Relaxed structures: Cmcm YGe3(010) on Im-3m W(110)

4 cells of YGe3(010) on 9 of W(110), with [001] along [1-12]; the film is strained by +2.6% and −0.4% in the plane and −0.6% along its normal. The learned potential PET-MAD placed the film on the substrate, for up to three pairs of terminations. DFT then relaxed up to 6 Å on each side of the interface, with the rest of the substrate held and the rest of the film rigid, and the same atoms of each slab alone.

The interface (48 Ge, 54 W and 16 Y atoms), relaxed in r2SCAN+rVV10:
118
Lattice="0 7.7376 0 -8.2069 0 0 0 0 46.08" pbc="T T F"
W -7.294 1.292 7.125
W -4.559 1.292 7.125
W -1.823 1.292 7.125
W -8.206 3.872 7.125
W -5.47 3.872 7.125
W -2.735 3.872 7.125
W -6.382 6.451 7.125
W -3.647 6.451 7.125
W -0.911 6.451 7.125
W -8.206 0.001 9.276
W -5.47 0.001 9.276
W -2.734 0.001 9.276
W -6.382 2.58 9.276
W -3.646 2.58 9.276
W -0.911 2.58 9.276
W -7.294 5.16 9.276
W -4.558 5.16 9.276
W -1.823 5.16 9.276
W -7.295 1.29 11.504
W -4.559 1.29 11.504
W -1.824 1.29 11.504
W -5.471 3.869 11.504
W -2.736 3.869 11.504
W 0 3.869 11.504
W -6.383 6.448 11.504
W -3.647 6.448 11.504
W -0.912 6.448 11.504
W -5.468 0.004 13.737
W -2.737 0.003 13.736
W -0.003 0.001 13.731
W -6.383 2.582 13.737
W -3.647 2.579 13.744
W -0.912 2.577 13.737
W -7.292 5.158 13.731
W -4.558 5.156 13.736
W -1.827 5.155 13.737
W -7.293 1.292 15.964
W -4.564 1.308 15.99
W -1.829 1.286 15.975
W -5.466 3.874 15.975
W -2.731 3.852 15.99
W -0.001 3.868 15.964
W -3.647 6.449 15.97
W -0.914 6.425 15.956
W -6.381 6.473 15.956
W -7.279 5.182 18.149
W -4.562 5.184 18.131
W -2.732 7.713 18.131
W -0.016 7.717 18.149
W -5.455 0.002 18.221
W -6.406 2.593 18.191
W -0.888 2.567 18.191
W -1.84 5.159 18.221
W -3.647 2.58 18.307
Ge -7.522 1.082 20.308
Ge -7.974 4.077 20.309
Ge -5.944 6.183 20.289
Ge -1.351 6.717 20.29
Ge -3.774 0.551 20.44
Ge -3.518 4.613 20.44
Ge -1.971 2.53 20.53
Ge -5.322 2.635 20.53
Y -5.698 0.617 22.721
Y -1.593 4.548 22.72
Y -1.591 0.635 22.785
Y -5.699 4.531 22.785
Ge -7.749 2.583 23.677
Ge -3.645 2.583 23.691
Ge -7.749 6.452 23.701
Ge -3.645 6.452 23.666
Ge -7.749 0.649 25.295
Ge -3.645 0.649 25.295
Ge -7.749 4.517 25.295
Ge -3.645 4.517 25.295
Y -5.697 2.581 26.229
Y -1.593 2.581 26.229
Y -5.697 6.45 26.229
Y -1.593 6.45 26.229
Ge -5.695 0.645 28.52
Ge -1.592 0.645 28.52
Ge -7.75 2.582 28.451
Ge -3.646 2.582 28.451
Ge -5.695 4.514 28.52
Ge -1.592 4.514 28.52
Ge -7.75 6.451 28.451
Ge -3.646 6.451 28.451
Ge -7.746 2.581 30.917
Ge -3.642 2.581 30.917
Ge -7.746 6.45 30.917
Ge -3.642 6.45 30.917
Ge -5.697 0.648 30.986
Ge -1.594 0.648 30.986
Ge -5.697 4.517 30.986
Ge -1.594 4.517 30.986
Y -7.748 0.646 33.207
Y -3.644 0.646 33.207
Y -7.748 4.515 33.207
Y -3.644 4.515 33.207
Ge -5.695 2.582 34.139
Ge -1.592 2.582 34.139
Ge -5.695 6.451 34.139
Ge -1.592 6.451 34.139
Ge -5.696 0.65 35.771
Ge -1.592 0.65 35.771
Ge -5.696 4.519 35.771
Ge -1.592 4.519 35.771
Y -7.748 2.582 36.585
Y -3.644 2.582 36.585
Y -7.748 6.451 36.585
Y -3.644 6.451 36.585
Ge -5.697 2.557 39.019
Ge -1.593 2.557 39.019
Ge -5.697 6.426 39.019
Ge -1.593 6.426 39.019
Ge -7.728 0.654 39.05
Ge -3.624 0.654 39.05
Ge -7.728 4.523 39.05
Ge -3.624 4.523 39.05

The strained slab of Cmcm YGe3(010) alone (48 Ge and 16 Y atoms), relaxed in r2SCAN+rVV10:
64
Lattice="0 7.7376 0 -8.2069 0 0 0 0 33.6" pbc="T T F"
Ge -6.975 0.656 7.222
Ge -4.418 0.656 7.22
Ge -6.967 4.525 7.22
Ge -4.41 4.525 7.221
Ge -7.902 2.592 8.471
Ge -3.486 2.588 8.472
Ge -7.9 6.457 8.471
Ge -3.484 6.461 8.472
Y -1.587 0.656 9.931
Y -1.591 4.525 9.932
Y -5.693 0.656 10.076
Y -5.692 4.525 10.076
Ge -7.728 2.59 11.024
Ge -3.658 2.59 11.024
Ge -7.729 6.459 11.024
Ge -3.659 6.459 11.024
Ge -7.742 0.656 12.611
Ge -3.638 0.656 12.611
Ge -7.742 4.525 12.611
Ge -3.638 4.525 12.611
Y -5.69 2.589 13.546
Y -1.586 2.589 13.546
Y -5.69 6.457 13.546
Y -1.586 6.457 13.546
Ge -5.688 0.653 15.837
Ge -1.585 0.653 15.837
Ge -7.742 2.59 15.768
Ge -3.639 2.59 15.768
Ge -5.688 4.522 15.837
Ge -1.585 4.522 15.837
Ge -7.742 6.458 15.768
Ge -3.639 6.458 15.768
Ge -7.739 2.588 18.234
Ge -3.635 2.588 18.234
Ge -7.739 6.457 18.234
Ge -3.635 6.457 18.234
Ge -5.69 0.656 18.302
Ge -1.587 0.656 18.302
Ge -5.69 4.525 18.302
Ge -1.587 4.525 18.302
Y -7.741 0.653 20.524
Y -3.637 0.653 20.524
Y -7.741 4.522 20.524
Y -3.637 4.522 20.524
Ge -5.688 2.59 21.455
Ge -1.585 2.59 21.455
Ge -5.688 6.458 21.455
Ge -1.585 6.458 21.455
Ge -5.689 0.658 23.088
Ge -1.585 0.658 23.088
Ge -5.689 4.527 23.088
Ge -1.585 4.527 23.088
Y -7.741 2.59 23.902
Y -3.637 2.59 23.902
Y -7.741 6.459 23.902
Y -3.637 6.459 23.902
Ge -5.69 2.564 26.335
Ge -1.586 2.564 26.335
Ge -5.69 6.433 26.335
Ge -1.586 6.433 26.335
Ge -7.721 0.661 26.367
Ge -3.617 0.661 26.367
Ge -7.721 4.53 26.367
Ge -3.617 4.53 26.367

The interface (48 Ge, 54 W and 16 Y atoms), relaxed in r2SCAN+rVV10:
118
Lattice="0 7.7376 0 -8.2069 0 0 0 0 44.8" pbc="T T F"
W -7.294 1.292 6.699
W -4.559 1.292 6.699
W -1.823 1.292 6.699
W -8.206 3.872 6.699
W -5.47 3.872 6.699
W -2.735 3.872 6.699
W -6.382 6.451 6.699
W -3.647 6.451 6.699
W -0.911 6.451 6.699
W -8.206 0.001 8.85
W -5.47 0.001 8.85
W -2.734 0.001 8.85
W -6.382 2.58 8.85
W -3.646 2.58 8.85
W -0.911 2.58 8.85
W -7.294 5.16 8.85
W -4.558 5.16 8.85
W -1.823 5.16 8.85
W -7.295 1.29 11.078
W -4.559 1.29 11.078
W -1.824 1.29 11.078
W -5.471 3.869 11.078
W -2.736 3.869 11.078
W 0 3.869 11.078
W -6.383 6.448 11.078
W -3.647 6.448 11.078
W -0.912 6.448 11.078
W -5.473 0.002 13.31
W -2.733 0.003 13.317
W 0 0.003 13.311
W -6.381 2.578 13.31
W -3.648 2.577 13.311
W -0.914 2.577 13.315
W -7.299 5.159 13.307
W -4.554 5.161 13.307
W -1.823 5.159 13.312
W -7.301 1.286 15.543
W -4.554 1.298 15.545
W -8.204 3.851 15.542
W -5.471 3.88 15.529
W -2.743 3.869 15.537
W -6.383 6.439 15.527
W -0.905 6.448 15.535
W -3.649 6.468 15.544
W -1.824 1.29 15.56
W -6.358 2.602 17.726
W -1.822 5.161 17.66
W -5.495 7.722 17.727
W -3.665 2.588 17.773
W -0.927 2.583 17.794
W -7.308 5.147 17.772
W -4.547 5.175 17.776
W -8.19 7.731 17.774
W -2.722 7.734 17.807
Ge -4.528 0.881 19.842
Ge -7.361 1.712 19.831
Ge -5.297 3.832 19.814
Ge -0.612 4.456 19.831
Ge -3.06 5.851 19.832
Ge -6.577 6.49 19.801
Ge -1.284 0.121 20.044
Ge -2.367 2.396 20.029
Ge -0.303 4.235 22.25
Ge -4.473 0.414 22.291
Ge -7.091 2.082 22.278
Ge -4.836 4.101 22.28
Ge -3.014 5.999 22.278
Ge -6.915 6.306 22.278
Ge -0.651 0.196 22.41
Ge -2.869 2.506 22.423
Y -5.043 2.196 24.55
Y -0.94 2.196 24.55
Y -5.043 6.065 24.55
Y -0.94 6.065 24.55
Ge -7.094 0.264 25.482
Ge -2.991 0.264 25.482
Ge -7.094 4.133 25.482
Ge -2.991 4.133 25.482
Ge -7.096 2.199 27.096
Ge -2.992 2.199 27.096
Ge -7.096 6.068 27.096
Ge -2.992 6.068 27.096
Y -5.044 0.263 28.031
Y -0.94 0.263 28.031
Y -5.044 4.132 28.031
Y -0.94 4.132 28.031
Ge -7.097 0.264 30.253
Ge -2.993 0.264 30.253
Ge -5.042 2.196 30.322
Ge -0.939 2.196 30.322
Ge -7.097 4.133 30.253
Ge -2.993 4.133 30.253
Ge -5.042 6.064 30.322
Ge -0.939 6.064 30.322
Ge -7.093 0.263 32.719
Ge -2.989 0.263 32.719
Ge -7.093 4.131 32.719
Ge -2.989 4.131 32.719
Ge -5.044 2.199 32.787
Ge -0.941 2.199 32.787
Ge -5.044 6.068 32.787
Ge -0.941 6.068 32.787
Y -7.095 2.196 34.975
Y -2.991 2.196 34.975
Y -7.095 6.065 34.975
Y -2.991 6.065 34.975
Ge -5.043 0.265 35.952
Ge -0.939 0.265 35.952
Ge -5.043 4.133 35.952
Ge -0.939 4.133 35.952
Ge -5.045 2.197 37.688
Ge -0.941 2.197 37.688
Ge -5.045 6.066 37.688
Ge -0.941 6.066 37.688
Y -7.096 0.266 38.136
Y -2.993 0.266 38.136
Y -7.096 4.134 38.136
Y -2.993 4.134 38.136

The strained slab of Cmcm YGe3(010) alone (48 Ge and 16 Y atoms), relaxed in r2SCAN+rVV10:
64
Lattice="0 7.7376 0 -8.2069 0 0 0 0 32" pbc="T T F"
Ge -4.93 0.25 6.817
Ge -0.861 0.223 6.814
Ge -4.979 4.12 6.812
Ge -0.84 4.108 6.823
Ge -7.174 2.257 6.858
Ge -3.087 2.297 6.868
Ge -7.19 6.134 6.872
Ge -3.064 6.153 6.854
Ge -5.091 0.27 9.326
Ge -1.017 0.254 9.319
Ge -5.118 4.124 9.316
Ge -0.994 4.137 9.331
Ge -2.851 2.117 9.354
Ge -6.938 2.154 9.352
Ge -6.955 5.984 9.356
Ge -2.834 6.021 9.352
Y -4.953 2.184 11.606
Y -0.849 2.184 11.606
Y -4.953 6.053 11.606
Y -0.849 6.053 11.606
Ge -7.004 0.252 12.537
Ge -2.9 0.252 12.537
Ge -7.004 4.12 12.537
Ge -2.9 4.12 12.537
Ge -7.005 2.187 14.152
Ge -2.902 2.187 14.152
Ge -7.005 6.056 14.152
Ge -2.902 6.056 14.152
Y -4.953 0.251 15.087
Y -0.85 0.251 15.087
Y -4.953 4.119 15.087
Y -0.85 4.119 15.087
Ge -7.006 0.251 17.309
Ge -2.903 0.251 17.309
Ge -7.006 4.12 17.309
Ge -2.903 4.12 17.309
Ge -4.952 2.183 17.377
Ge -0.848 2.183 17.377
Ge -4.952 6.052 17.377
Ge -0.848 6.052 17.377
Ge -7.002 0.25 19.774
Ge -2.899 0.25 19.774
Ge -4.954 2.187 19.843
Ge -0.85 2.187 19.843
Ge -7.002 4.119 19.774
Ge -2.899 4.119 19.774
Ge -4.954 6.055 19.843
Ge -0.85 6.055 19.843
Y -7.004 2.184 22.031
Y -2.901 2.184 22.031
Y -7.004 6.053 22.031
Y -2.901 6.053 22.031
Ge -4.952 0.252 23.007
Ge -0.849 0.252 23.007
Ge -4.952 4.121 23.007
Ge -0.849 4.121 23.007
Ge -4.954 2.185 24.743
Ge -0.851 2.185 24.743
Ge -4.954 6.054 24.743
Ge -0.851 6.054 24.743
Y -7.005 0.253 25.191
Y -2.902 0.253 25.191
Y -7.005 4.122 25.191
Y -2.902 4.122 25.191

The interface (48 Ge, 54 W and 16 Y atoms), relaxed in r2SCAN+rVV10:
118
Lattice="0 7.7376 0 -8.2069 0 0 0 0 46.08" pbc="T T F"
W -7.294 1.292 6.853
W -4.559 1.292 6.853
W -1.823 1.292 6.853
W -8.206 3.872 6.853
W -5.47 3.872 6.853
W -2.735 3.872 6.853
W -6.382 6.451 6.853
W -3.647 6.451 6.853
W -0.911 6.451 6.853
W -8.206 0.001 9.004
W -5.47 0.001 9.004
W -2.734 0.001 9.004
W -6.382 2.58 9.004
W -3.646 2.58 9.004
W -0.911 2.58 9.004
W -7.294 5.16 9.004
W -4.558 5.16 9.004
W -1.823 5.16 9.004
W -7.295 1.29 11.232
W -4.559 1.29 11.232
W -1.824 1.29 11.232
W -5.471 3.869 11.232
W -2.736 3.869 11.232
W 0 3.869 11.232
W -6.383 6.448 11.232
W -3.647 6.448 11.232
W -0.912 6.448 11.232
W -6.383 2.581 13.466
W -3.653 2.581 13.466
W -0.912 2.579 13.46
W -7.297 5.156 13.464
W -4.566 5.154 13.467
W -1.829 5.154 13.465
W -5.475 7.733 13.461
W -2.743 7.734 13.458
W -0.001 7.733 13.46
W -7.291 1.293 15.699
W -4.569 1.277 15.705
W -1.832 1.294 15.671
W -5.483 3.854 15.723
W -2.738 3.872 15.713
W -0.003 3.876 15.688
W -6.385 6.439 15.71
W -3.656 6.436 15.691
W -0.924 6.435 15.696
W -0.03 0.015 17.807
W -0.901 2.619 17.849
W -2.739 7.698 17.847
W -6.368 2.545 17.944
W -3.675 2.506 17.884
W -4.526 5.138 17.93
W -7.33 5.156 17.924
W -5.523 7.706 17.927
W -1.833 5.171 18
Ge -1.942 1.487 19.848
Ge -5.966 5.583 20.072
Y -8.144 3.617 20.683
Y -3.816 3.64 20.676
Y -7.989 7.481 20.707
Y -3.966 7.484 20.726
Ge -5.983 1.786 21.519
Ge -1.871 5.61 21.53
Ge -5.99 4.096 22.642
Ge -1.883 7.726 22.907
Ge -1.875 3.584 22.993
Ge -5.986 7.458 22.972
Y -7.972 1.768 23.97
Y -4.01 1.78 23.962
Y -8.128 5.644 23.989
Y -3.842 5.641 23.992
Ge -5.987 1.779 26.202
Ge -1.884 1.779 26.202
Ge -5.987 5.648 26.202
Ge -1.884 5.648 26.202
Ge -8.037 3.711 26.271
Ge -3.933 3.711 26.271
Ge -8.037 7.58 26.271
Ge -3.933 7.58 26.271
Ge -5.984 1.778 28.668
Ge -1.88 1.778 28.668
Ge -8.039 3.714 28.736
Ge -3.935 3.714 28.736
Ge -5.984 5.647 28.668
Ge -1.88 5.647 28.668
Ge -8.039 7.583 28.736
Ge -3.935 7.583 28.736
Y -5.986 3.712 30.958
Y -1.883 3.712 30.958
Y -5.986 7.581 30.958
Y -1.883 7.581 30.958
Ge -8.037 1.779 31.889
Ge -3.933 1.779 31.889
Ge -8.037 5.648 31.889
Ge -3.933 5.648 31.889
Ge -8.039 3.714 33.504
Ge -3.935 3.714 33.504
Ge -8.039 7.583 33.504
Ge -3.935 7.583 33.504
Y -5.986 1.778 34.439
Y -1.883 1.778 34.439
Y -5.986 5.647 34.439
Y -1.883 5.647 34.439
Ge -8.043 1.775 36.681
Ge -3.94 1.775 36.681
Ge -8.043 5.643 36.681
Ge -3.94 5.643 36.681
Ge -5.972 3.713 36.751
Ge -1.869 3.713 36.751
Ge -5.972 7.581 36.751
Ge -1.869 7.581 36.751
Ge -8.042 1.775 39.18
Ge -3.938 1.775 39.18
Ge -5.992 3.708 39.234
Ge -1.889 3.708 39.234
Ge -8.042 5.644 39.18
Ge -3.938 5.644 39.18
Ge -5.992 7.576 39.234
Ge -1.889 7.576 39.234

The strained slab of Cmcm YGe3(010) alone (48 Ge and 16 Y atoms), relaxed in r2SCAN+rVV10:
64
Lattice="0 7.7376 0 -8.2069 0 0 0 0 33.6" pbc="T T F"
Ge -1.916 1.641 6.902
Y -8.169 7.556 8.127
Y -3.871 7.556 8.127
Y -3.782 3.552 8.185
Y -0.051 3.552 8.185
Ge -6.02 5.552 8.487
Ge -6.02 1.722 8.698
Ge -1.916 5.662 9.029
Ge -1.916 1.44 9.451
Ge -6.02 3.716 10.322
Ge -6.02 7.482 10.337
Ge -1.917 3.696 10.593
Y -8 1.78 11.436
Y -4.04 1.78 11.436
Y -8.063 5.573 11.408
Y -3.977 5.573 11.408
Ge -6.021 1.751 13.62
Ge -1.917 1.751 13.62
Ge -6.021 5.62 13.62
Ge -1.917 5.62 13.62
Ge -8.07 3.683 13.689
Ge -3.966 3.683 13.689
Ge -8.07 7.552 13.689
Ge -3.966 7.552 13.689
Ge -6.017 1.75 16.086
Ge -1.914 1.75 16.086
Ge -6.017 5.619 16.086
Ge -1.914 5.619 16.086
Ge -8.072 3.686 16.154
Ge -3.969 3.686 16.154
Ge -8.072 7.555 16.154
Ge -3.969 7.555 16.154
Y -6.019 3.684 18.376
Y -1.916 3.684 18.376
Y -6.019 7.553 18.376
Y -1.916 7.553 18.376
Ge -8.07 1.751 19.307
Ge -3.967 1.751 19.307
Ge -8.07 5.62 19.307
Ge -3.967 5.62 19.307
Ge -8.072 3.687 20.922
Ge -3.968 3.687 20.922
Ge -8.072 7.555 20.922
Ge -3.968 7.555 20.922
Y -6.02 1.75 21.857
Y -1.916 1.75 21.857
Y -6.02 5.619 21.857
Y -1.916 5.619 21.857
Ge -8.077 1.747 24.099
Ge -3.973 1.747 24.099
Ge -8.077 5.615 24.099
Ge -3.973 5.615 24.099
Ge -6.005 3.685 24.169
Ge -1.902 3.685 24.169
Ge -6.005 7.553 24.169
Ge -1.902 7.553 24.169
Ge -8.075 1.747 26.598
Ge -3.971 1.747 26.598
Ge -8.075 5.616 26.598
Ge -3.971 5.616 26.598
Ge -6.026 3.68 26.652
Ge -1.923 3.68 26.652
Ge -6.026 7.548 26.652
Ge -1.923 7.548 26.652
